Cubic Mg4CoPt3Sb4 from first principles

This crystal was modelled from MgRhSb (F-43m; itself a constructed crystal) by replacing Rh by Co, then replacing 75% of the Co by Pt in an ordered pattern.

We optimised the atoms and lattice with plane-wave r2SCAN in our DFT code, keeping the symmetry. For comparison we relaxed it with the hybrid HSE06 (our DFT code) and PBEsol (our DFT code).

Computing times, on virtual CPUs of a shared AMD EPYC server
Method | k-points | One run
r2SCAN (our DFT code) | 5×5×5 | 37 s on 1 CPU
PBEsol (our DFT code) | 5×5×5 | 22 s on 1 CPU
r2SCAN+rVV10 (VASP) | 5×5×5 | not given
r2SCAN-L (VASP) | 5×5×5 | not given
HSE06 (our DFT code) | 5×5×5 | 61 s on 6 CPUs
HISS (our DFT code) | 5×5×5 | 67 s on 6 CPUs
PBEsol+DMFT (w2dynamics) | 6×6×6 | not given
One run is the wall time to compute the 12-atom cell from scratch, at fixed geometry with those k-points, plus any analysis of its bands, orbitals and charges, which differs between methods. DMFT's k-points and times are for primitive cells, which can have fewer atoms, and one run covers its bands and all the iterations of its loop.

The properties listed below are for a state with no moment on Co. HSE06 tends to make a metal's bands too wide and its moments too large, so a GGA is often nearer to measurement. The density of states is a broadened average over interpolated bands, and can be 20% or more from the value at the Fermi level itself.

The crystal is cubic (P-43m). Its primitive cell in POSCAR format:
Mg4CoPt3Sb4
1.0
-6.2247 0 0
0 0 -6.2247
0 -6.2247 0
Mg Pt Co Sb
4 3 1 4
Direct
0.0049 0.0049 0.9951
0.0049 0.4951 0.5049
0.4951 0.0049 0.5049
0.4951 0.4951 0.9951
0.25 0.25 0.25
0.25 0.75 0.75
0.75 0.25 0.75
0.75 0.75 0.25
0.5165 0.5165 0.4835
0.5165 0.9835 0.0165
0.9835 0.5165 0.0165
0.9835 0.9835 0.4835

At 0 K, r2SCAN finds no imaginary vibration at the zone centre. Its r2SCAN energy of mixing from MgCoSb and MgPtSb in the F-43m structure is −13 meV/atom.

Property | Method and value
Formation energy (eV/atom) | r2SCAN gives −0.627, HSE06 gives −0.640, PBEsol gives −0.575
Volume per atom (Å³) | r2SCAN gives 20.10, HSE06 gives 19.96, PBEsol gives 19.90
Bulk modulus (GPa) | HSE06 gives 103, PBEsol gives 101
Density of states within 0.4 eV of E_F (states/eV per atom) | r2SCAN gives 0.47, HSE06 gives 0.36, PBEsol gives 0.52
Shear modulus (GPa) | HSE06 gives 44
Debye temperature from elasticity (K) | HSE06 gives 280

It has no band gap in r2SCAN, and the states at the Fermi level are mainly Sb p and Co d. It has none in HSE06 or HISS either. Dynamical mean-field theory (PBEsol+DMFT in w2dynamics; U = 7.3 eV and J = 0.88 eV on Co d; a static U of 2 eV on Sb p) describes the paramagnet at 600 K. Such results depend on U and J, and some true Mott insulators stay metals. The paramagnet is a Fermi liquid. It has a mass enhancement of 1.2 and no large unscreened d moment.